Relaxed structures from a DFT study of the gas-phase reaction HfCl4 + Si(OH)(OSiH3)3 → Hf(OH)Cl3 + SiCl(OSiH3)3; second reactant: a molecular model of a lone silanol, surface modeled: silica

They can include metastable forms and fragments. Learned potentials proposed many of the starting structures.

A free molecule (3 Cl, 1 H, 1 Hf and 1 O atoms, singlet), relaxed in ωB97X-D3(BJ):
6
pbc="F F F"
Hf 0.021 0.009 0.401
Cl 2.24 0.314 1.061
Cl -1.285 1.775 1.191
Cl -0.785 -2.003 1.266
O -0.072 -0.037 -1.482
H -0.119 -0.057 -2.436
